Relaxed structures from a DFT study of TiCl4 adsorbed on AlN(0001), with OH on three in four of the top Al atoms and H2O on the rest

They can include metastable forms and reference structures, such as a clean host or a free molecule. Learned potentials proposed many of the starting structures, and made any amorphous part.

A slab (Al48Cl4H24N48O12Ti), relaxed in r2SCAN+rVV10 with the first 57 atoms held:
137
Lattice="10.7517 0 0 -5.3759 9.3113 0 0 0 32" pbc="T T F"
H 1.787 0.009 5.001
H -0.886 1.552 5
H 1.787 3.095 5.001
H 7.163 3.113 5
H 4.49 4.656 5.001
H 1.786 6.216 5.001
H 7.163 6.199 5.001
H -0.886 7.76 5.001
H 1.787 9.302 5.001
N 7.169 0.002 6.023
N 4.48 1.552 6.023
N 9.854 1.552 6.022
N 1.793 3.105 6.023
N 7.169 3.102 6.023
N -0.896 4.656 6.023
N 4.478 4.656 6.023
N -3.583 6.209 6.023
N 1.793 6.206 6.023
N -0.898 7.76 6.023
N 4.48 7.759 6.023
N -3.583 9.31 6.023
Al 3.62 0.064 6.588
Al 0.896 1.552 6.617
Al 6.199 1.552 6.587
Al 3.621 3.04 6.587
Al -1.756 3.167 6.588
Al 0.823 4.655 6.587
Al 6.272 4.655 6.618
Al -1.755 6.144 6.587
Al 3.62 6.271 6.587
Al 0.896 7.76 6.617
Al 6.199 7.759 6.587
Al 3.621 9.248 6.588
N 3.584 0 8.482
N 8.96 0 8.482
N 0.896 1.552 8.482
N 6.272 1.552 8.482
N -1.792 3.104 8.482
N 3.584 3.104 8.482
N 0.896 4.656 8.482
N 6.272 4.656 8.482
N -1.792 6.207 8.482
N 3.584 6.207 8.482
N -4.48 7.759 8.482
N 0.896 7.759 8.482
Al 1.792 0 9.071
Al 7.168 0 9.071
Al -0.896 1.552 9.071
Al 4.48 1.552 9.071
Al 1.792 3.104 9.071
Al 7.168 3.104 9.071
Al -0.896 4.656 9.071
Al 4.48 4.656 9.071
Al -3.584 6.207 9.071
Al 1.792 6.207 9.071
Al -0.896 7.759 9.071
Al 4.48 7.759 9.071
N 7.163 3.105 10.943
N -3.576 6.201 10.938
N -0.901 7.762 10.945
N 4.482 7.754 10.944
N 1.774 0.022 10.956
N 7.168 0.001 10.953
N -0.886 1.555 10.961
N 4.478 1.556 10.959
N 1.795 3.103 10.97
N -0.881 4.647 10.952
N 4.478 4.647 10.955
N 1.781 6.211 10.955
Al 8.969 -0.001 11.548
Al 3.579 6.203 11.544
Al -4.469 7.755 11.541
Al 3.568 0.006 11.551
Al 0.894 1.575 11.626
Al 6.269 1.559 11.569
Al 3.58 3.098 11.604
Al 8.952 3.107 11.567
Al 0.904 4.649 11.601
Al 6.274 4.656 11.561
Al -1.783 6.192 11.551
Al 0.886 7.765 11.557
N 8.93 3.108 13.431
N 6.274 4.667 13.425
N -1.766 6.181 13.422
N 3.574 6.211 13.415
N -4.466 7.739 13.404
N 0.865 7.784 13.441
N -1.832 9.301 13.416
N 3.595 9.286 13.428
N 6.274 1.548 13.456
N 3.593 3.095 13.509
N 0.924 4.661 13.501
N 0.882 1.6 13.553
Al 7.169 0.004 13.99
Al 4.498 4.68 14.027
Al -3.56 6.195 14.04
Al 1.792 6.241 14.046
Al 4.5 7.737 13.963
Al -0.934 7.751 13.978
Al 4.475 1.506 14.078
Al 9.796 1.561 14.076
Al 7.147 3.121 14.082
Al -0.893 4.623 14.081
Al -3.615 9.3 14.06
Al 1.814 3.135 14.21
O 1.827 6.65 15.745
O 4.366 1.05 15.763
O 9.333 1.445 15.767
O 6.824 3.309 15.795
O -0.918 4.333 15.794
O 4.441 4.9 15.782
O -3.377 6.265 15.795
O 4.703 7.625 15.797
O -1.229 7.738 15.796
O -3.903 9.026 15.764
O 1.937 9.156 15.814
O 2.121 3.337 16.032
H 2.998 3.799 16.039
H -2.093 7.225 16.005
H 5.596 8.083 16.014
H 1.952 8.15 16.029
H 8.144 0.335 16.093
H 4.706 6.669 16.07
H -1.274 8.692 16.091
H 5.164 4.417 16.218
H 7.536 5.393 16.183
H -1.244 2.26 16.259
H 1.524 0.423 16.413
H 7.258 2.733 16.428
H -0.381 4.837 16.412
H 4.695 1.605 16.476
H 2.002 6.049 16.475
Cl 0.552 1.538 18.046
Cl 4.198 2.994 18.249
Ti 1.966 3.215 18.259
Cl 1.039 5.246 18.299
Cl 1.931 3.084 20.47

A slab (Al48Cl4H24N48O12Ti), relaxed in r2SCAN+rVV10 with the first 57 atoms held:
137
Lattice="10.7517 0 0 -5.3759 9.3113 0 0 0 32" pbc="T T F"
H 1.787 0.009 5.001
H -0.886 1.552 5
H 1.787 3.095 5.001
H 7.163 3.113 5
H 4.49 4.656 5.001
H 1.786 6.216 5.001
H 7.163 6.199 5.001
H -0.886 7.76 5.001
H 1.787 9.302 5.001
N 7.169 0.002 6.023
N 4.48 1.552 6.023
N 9.854 1.552 6.022
N 1.793 3.105 6.023
N 7.169 3.102 6.023
N -0.896 4.656 6.023
N 4.478 4.656 6.023
N -3.583 6.209 6.023
N 1.793 6.206 6.023
N -0.898 7.76 6.023
N 4.48 7.759 6.023
N -3.583 9.31 6.023
Al 3.62 0.064 6.588
Al 0.896 1.552 6.617
Al 6.199 1.552 6.587
Al 3.621 3.04 6.587
Al -1.756 3.167 6.588
Al 0.823 4.655 6.587
Al 6.272 4.655 6.618
Al -1.755 6.144 6.587
Al 3.62 6.271 6.587
Al 0.896 7.76 6.617
Al 6.199 7.759 6.587
Al 3.621 9.248 6.588
N 3.584 0 8.482
N 8.96 0 8.482
N 0.896 1.552 8.482
N 6.272 1.552 8.482
N -1.792 3.104 8.482
N 3.584 3.104 8.482
N 0.896 4.656 8.482
N 6.272 4.656 8.482
N -1.792 6.207 8.482
N 3.584 6.207 8.482
N -4.48 7.759 8.482
N 0.896 7.759 8.482
Al 1.792 0 9.071
Al 7.168 0 9.071
Al -0.896 1.552 9.071
Al 4.48 1.552 9.071
Al 1.792 3.104 9.071
Al 7.168 3.104 9.071
Al -0.896 4.656 9.071
Al 4.48 4.656 9.071
Al -3.584 6.207 9.071
Al 1.792 6.207 9.071
Al -0.896 7.759 9.071
Al 4.48 7.759 9.071
N 1.782 0.009 10.948
N 9.848 1.556 10.945
N 7.16 3.109 10.95
N 7.172 6.197 10.947
N 4.484 7.754 10.946
N 4.484 1.554 10.955
N 1.797 3.105 10.957
N -0.883 4.65 10.953
N 4.482 4.654 10.955
N 1.788 6.212 10.962
N -0.896 7.761 10.955
N 1.791 9.305 10.957
Al 3.576 0.009 11.546
Al 6.276 7.749 11.549
Al 0.881 1.566 11.56
Al 6.277 1.556 11.569
Al 3.59 3.103 11.587
Al 8.951 3.111 11.567
Al 0.904 4.653 11.594
Al 6.269 4.657 11.585
Al -1.787 6.193 11.558
Al 3.587 6.206 11.572
Al 0.893 7.758 11.573
Al 3.593 9.306 11.555
N 3.551 0.004 13.426
N 0.858 1.565 13.432
N 8.937 3.118 13.436
N -1.77 6.19 13.432
N 3.589 6.215 13.447
N -4.458 7.747 13.423
N 3.593 9.293 13.43
N 6.289 1.543 13.456
N 3.604 3.088 13.475
N 0.925 4.652 13.494
N 6.268 4.668 13.464
N 0.872 7.77 13.474
Al 1.756 0.012 13.961
Al 9.811 1.562 14.047
Al -0.931 7.757 13.981
Al 1.81 9.309 14.005
Al 4.492 1.523 14.07
Al 1.803 3.074 14.092
Al 7.157 3.118 14.09
Al -0.886 4.633 14.086
Al 4.478 4.667 14.086
Al -3.564 6.205 14.063
Al 1.808 6.22 14.074
Al 4.505 7.753 14.058
O 1.519 0.056 15.796
O 4.534 1.127 15.786
O 9.546 1.483 15.781
O 1.835 2.736 15.825
O 6.916 3.196 15.826
O -0.948 4.475 15.822
O 4.36 4.793 15.831
O -3.372 6.39 15.817
O 1.87 6.502 15.82
O -1.198 7.81 15.805
O 4.712 7.906 15.81
O 2.009 9.076 15.836
H -2.074 7.323 16.021
H 2.02 8.063 16.027
H -4.726 8.882 16.023
H 8.233 0.178 16.133
H 1.512 1.011 16.087
H -1.184 8.766 16.098
H -0.981 2.315 16.223
H -3.111 5.562 16.244
H 4.937 7.066 16.232
H 5.231 1.56 16.292
H 2.65 3.024 16.254
H 5.074 4.352 16.31
H -0.246 4.873 16.344
H 2.573 6.011 16.269
H 7.633 2.866 16.374
Cl 3.68 2.616 18.708
Cl 0.99 4.968 18.666
Cl 0.285 1.443 18.757
Ti 1.646 3.019 19.378
Cl 1.659 3.074 21.548

A slab (Al48Cl4H24N48O12Ti), relaxed in r2SCAN+rVV10 with the first 57 atoms held:
137
Lattice="10.7517 0 0 -5.3759 9.3113 0 0 0 32" pbc="T T F"
H 1.787 0.009 5.001
H -0.886 1.552 5
H 1.787 3.095 5.001
H 7.163 3.113 5
H 4.49 4.656 5.001
H 1.786 6.216 5.001
H 7.163 6.199 5.001
H -0.886 7.76 5.001
H 1.787 9.302 5.001
N 7.169 0.002 6.023
N 4.48 1.552 6.023
N 9.854 1.552 6.022
N 1.793 3.105 6.023
N 7.169 3.102 6.023
N -0.896 4.656 6.023
N 4.478 4.656 6.023
N -3.583 6.209 6.023
N 1.793 6.206 6.023
N -0.898 7.76 6.023
N 4.48 7.759 6.023
N -3.583 9.31 6.023
Al 3.62 0.064 6.588
Al 0.896 1.552 6.617
Al 6.199 1.552 6.587
Al 3.621 3.04 6.587
Al -1.756 3.167 6.588
Al 0.823 4.655 6.587
Al 6.272 4.655 6.618
Al -1.755 6.144 6.587
Al 3.62 6.271 6.587
Al 0.896 7.76 6.617
Al 6.199 7.759 6.587
Al 3.621 9.248 6.588
N 3.584 0 8.482
N 8.96 0 8.482
N 0.896 1.552 8.482
N 6.272 1.552 8.482
N -1.792 3.104 8.482
N 3.584 3.104 8.482
N 0.896 4.656 8.482
N 6.272 4.656 8.482
N -1.792 6.207 8.482
N 3.584 6.207 8.482
N -4.48 7.759 8.482
N 0.896 7.759 8.482
Al 1.792 0 9.071
Al 7.168 0 9.071
Al -0.896 1.552 9.071
Al 4.48 1.552 9.071
Al 1.792 3.104 9.071
Al 7.168 3.104 9.071
Al -0.896 4.656 9.071
Al 4.48 4.656 9.071
Al -3.584 6.207 9.071
Al 1.792 6.207 9.071
Al -0.896 7.759 9.071
Al 4.48 7.759 9.071
N 1.782 0.008 10.947
N 9.848 1.556 10.944
N -3.579 6.198 10.946
N 4.483 7.754 10.948
N 4.485 1.554 10.955
N 1.797 3.105 10.957
N 7.161 3.11 10.95
N -0.882 4.651 10.953
N 4.481 4.654 10.955
N 1.789 6.212 10.963
N -0.896 7.761 10.955
N 1.79 9.306 10.957
Al 3.576 0.009 11.546
Al 6.277 7.749 11.549
Al 0.881 1.565 11.558
Al 6.277 1.557 11.571
Al 3.59 3.103 11.586
Al 8.953 3.111 11.569
Al 0.905 4.653 11.594
Al 6.269 4.657 11.584
Al -1.786 6.193 11.558
Al 3.587 6.205 11.575
Al 0.892 7.759 11.573
Al 3.592 9.307 11.556
N 3.551 0.005 13.425
N 0.857 1.562 13.428
N 8.941 3.119 13.439
N -1.771 6.19 13.431
N -4.459 7.748 13.422
N 3.592 9.295 13.43
N 6.289 1.546 13.459
N 3.602 3.088 13.473
N 0.927 4.652 13.493
N 6.267 4.67 13.461
N 3.589 6.212 13.454
N 0.872 7.771 13.474
Al 1.756 0.011 13.963
Al 7.185 -0.001 14.005
Al -0.931 7.757 13.981
Al 4.49 1.524 14.074
Al 9.813 1.562 14.051
Al 1.803 3.07 14.086
Al 7.16 3.123 14.085
Al -0.884 4.636 14.09
Al 4.478 4.662 14.089
Al -3.564 6.206 14.061
Al 1.807 6.221 14.074
Al 4.504 7.754 14.058
O 1.523 0.077 15.797
O 4.521 1.114 15.785
O 9.549 1.484 15.787
O 1.801 2.701 15.809
O 6.929 3.231 15.821
O -0.933 4.502 15.828
O 4.41 4.737 15.843
O -3.377 6.398 15.814
O 1.85 6.501 15.82
O -1.198 7.811 15.804
O 4.697 7.908 15.806
O 2.008 9.086 15.838
H -2.075 7.322 16.019
H 2.011 8.078 16.032
H -4.722 8.92 16.029
H 8.237 0.183 16.132
H 1.525 1.05 16.06
H -1.188 8.77 16.093
H -0.965 2.31 16.231
H 5.184 4.306 16.235
H 4.955 7.082 16.237
H 5.184 1.565 16.319
H 2.538 3.045 16.325
H -0.223 4.916 16.328
H -3.135 5.569 16.25
H 2.546 6.025 16.292
H 7.626 2.873 16.377
Cl 5.086 2.752 18.743
Cl 2.145 4.789 18.67
Cl 5.412 6.319 18.756
Ti 4.195 4.633 19.387
Cl 4.135 4.629 21.556

A slab (Al48H24N48O12), relaxed in r2SCAN+rVV10 with the first 57 atoms held:
132
Lattice="10.7517 0 0 -5.3759 9.3113 0 0 0 28" pbc="T T F"
H 1.787 0.009 5.001
H -0.886 1.552 5
H 1.787 3.095 5.001
H 7.163 3.113 5
H 4.49 4.656 5.001
H 1.786 6.216 5.001
H 7.163 6.199 5.001
H -0.886 7.76 5.001
H 1.787 9.302 5.001
N 7.169 0.002 6.023
N 4.48 1.552 6.023
N 9.854 1.552 6.022
N 1.793 3.105 6.023
N 7.169 3.102 6.023
N -0.896 4.656 6.023
N 4.478 4.656 6.023
N -3.583 6.209 6.023
N 1.793 6.206 6.023
N -0.898 7.76 6.023
N 4.48 7.759 6.023
N -3.583 9.31 6.023
Al 3.62 0.064 6.588
Al 0.896 1.552 6.617
Al 6.199 1.552 6.587
Al 3.621 3.04 6.587
Al -1.756 3.167 6.588
Al 0.823 4.655 6.587
Al 6.272 4.655 6.618
Al -1.755 6.144 6.587
Al 3.62 6.271 6.587
Al 0.896 7.76 6.617
Al 6.199 7.759 6.587
Al 3.621 9.248 6.588
N 3.584 0 8.482
N 8.96 0 8.482
N 0.896 1.552 8.482
N 6.272 1.552 8.482
N -1.792 3.104 8.482
N 3.584 3.104 8.482
N 0.896 4.656 8.482
N 6.272 4.656 8.482
N -1.792 6.207 8.482
N 3.584 6.207 8.482
N -4.48 7.759 8.482
N 0.896 7.759 8.482
Al 1.792 0 9.071
Al 7.168 0 9.071
Al -0.896 1.552 9.071
Al 4.48 1.552 9.071
Al 1.792 3.104 9.071
Al 7.168 3.104 9.071
Al -0.896 4.656 9.071
Al 4.48 4.656 9.071
Al -3.584 6.207 9.071
Al 1.792 6.207 9.071
Al -0.896 7.759 9.071
Al 4.48 7.759 9.071
N 1.781 0.011 10.945
N -0.898 1.555 10.948
N 7.163 3.106 10.948
N -3.577 6.199 10.942
N 4.484 7.754 10.95
N 4.48 1.556 10.957
N 1.798 3.105 10.961
N -0.886 4.648 10.953
N 4.482 4.653 10.954
N 1.784 6.212 10.958
N -0.897 7.764 10.954
N 1.79 9.306 10.958
Al 8.968 -0.001 11.548
Al -4.466 7.753 11.545
Al 3.57 0.011 11.556
Al 0.888 1.564 11.58
Al 6.272 1.557 11.568
Al 3.588 3.106 11.595
Al 8.954 3.106 11.572
Al 0.9 4.652 11.593
Al 6.274 4.657 11.573
Al -1.784 6.195 11.555
Al 3.58 6.202 11.557
Al 0.888 7.759 11.572
N 3.546 0.01 13.431
N 8.941 3.104 13.445
N 6.28 4.665 13.444
N -1.765 6.193 13.427
N 3.577 6.212 13.435
N -4.46 7.741 13.414
N 3.594 9.29 13.43
N 6.282 1.543 13.454
N 0.868 1.572 13.454
N 3.608 3.106 13.493
N 0.913 4.659 13.486
N 0.87 7.772 13.473
Al 1.748 0.009 14.048
Al 7.178 -0.001 13.995
Al 4.506 7.744 13.966
Al -0.936 7.766 13.986
Al 4.482 1.527 14.075
Al 9.828 1.554 14.066
Al 1.802 3.095 14.115
Al 7.158 3.113 14.081
Al -0.89 4.633 14.083
Al 4.497 4.681 14.072
Al -3.556 6.202 14.053
Al 1.794 6.219 14.074
O 4.509 1.214 15.806
O 9.512 1.37 15.793
O 6.912 3.162 15.819
O -0.997 4.492 15.823
O 4.541 4.983 15.816
O -3.341 6.356 15.806
O 1.857 6.52 15.814
O 4.732 7.655 15.806
O -1.201 7.851 15.812
O 2.003 9.117 15.827
O -3.904 9.188 15.783
O 1.774 2.977 15.854
H -2.086 7.384 16.018
H 5.578 8.179 16.029
H 8.211 0.292 16.104
H 4.817 6.687 16.054
H 2.03 8.126 16.054
H -1.211 8.809 16.092
H 1.42 0.735 16.225
H 5.264 4.501 16.245
H -2.921 5.57 16.184
H 5.25 1.621 16.273
H -0.947 2.11 16.337
H 2.621 2.949 16.308
H -0.223 4.742 16.337
H 2.44 5.945 16.323
H 7.696 3.086 16.368
